Relaxed crystal structures

Zn3SeS2 (Cc), relaxed in r2SCANh:
{"group": "Cc", "cell": {"a": 6.712, "b": 11.63, "c": 6.71, "beta": 109.46}, "sites": [["Zn", "4a", 0, 0.0828, 0], ["Zn", "4a", 0.0152, 0.2437, 0.5009], ["Zn", "4a", 0.0183, 0.4102, 0.0132], ["Se", "4a", 0.386, 0.0848, 0.1288], ["S", "4a", 0.3857, 0.2524, 0.6301], ["S", "4a", 0.3865, 0.417, 0.1297]]}

CuZn2AlSe4 (I-42m), relaxed in r2SCANh:
{"group": "I-42m", "cell": {"a": 5.63, "c": 11.178}, "sites": [["Cu", "2a", 0, 0, 0], ["Zn", "4d", 0, 0.5, 0.25], ["Al", "2b", 0, 0, 0.5], ["Se", "8i", 0.2475, 0.2475, 0.3781]]}

Cd2Zn2TeSe3 (C2), relaxed in r2SCANh:
{"group": "C2", "cell": {"a": 13.263, "b": 6.022, "c": 6.029, "beta": 116.49}, "sites": [["Cd", "4c", 0.1291, 0, 0.8689], ["Zn", "4c", 0.1301, 0.5224, 0.3918], ["Te", "2a", 0, 0.2892, 0], ["Se", "2b", 0, 0.7365, 0.5], ["Se", "4c", 0.25, 0.2639, 0.7232]]}

Cd2Zn2Te3Se (C2), relaxed in r2SCANh:
{"group": "C2", "cell": {"a": 13.762, "b": 6.243, "c": 6.234, "beta": 116.41}, "sites": [["Cd", "4c", 0.1211, 0, 0.8611], ["Zn", "4c", 0.1198, 0.4767, 0.3827], ["Te", "2a", 0, 0.7119, 0], ["Te", "4c", 0.2501, 0.2363, 0.2746], ["Se", "2b", 0, 0.2618, 0.5]]}

Zn5TeSe4 (I-4m2), relaxed in r2SCANh:
{"group": "I-4m2", "cell": {"a": 4.078, "c": 28.681}, "sites": [["Zn", "2a", 0, 0, 0], ["Zn", "4e", 0, 0, 0.1937], ["Zn", "4e", 0, 0, 0.4033], ["Te", "2c", 0, 0.5, 0.25], ["Se", "4f", 0, 0.5, 0.0483], ["Se", "4f", 0, 0.5, 0.6451]]}

Zn5TeSe4 (I-4), relaxed in r2SCANh:
{"group": "I-4", "cell": {"a": 9.098, "c": 5.755}, "sites": [["Te", "2a", 0, 0, 0], ["Se", "8g", 0.1964, 0.4007, 1.0006], ["Zn", "8g", 0.1052, 0.2083, 0.2653], ["Zn", "2d", 0, 0.5, 0.75]]}
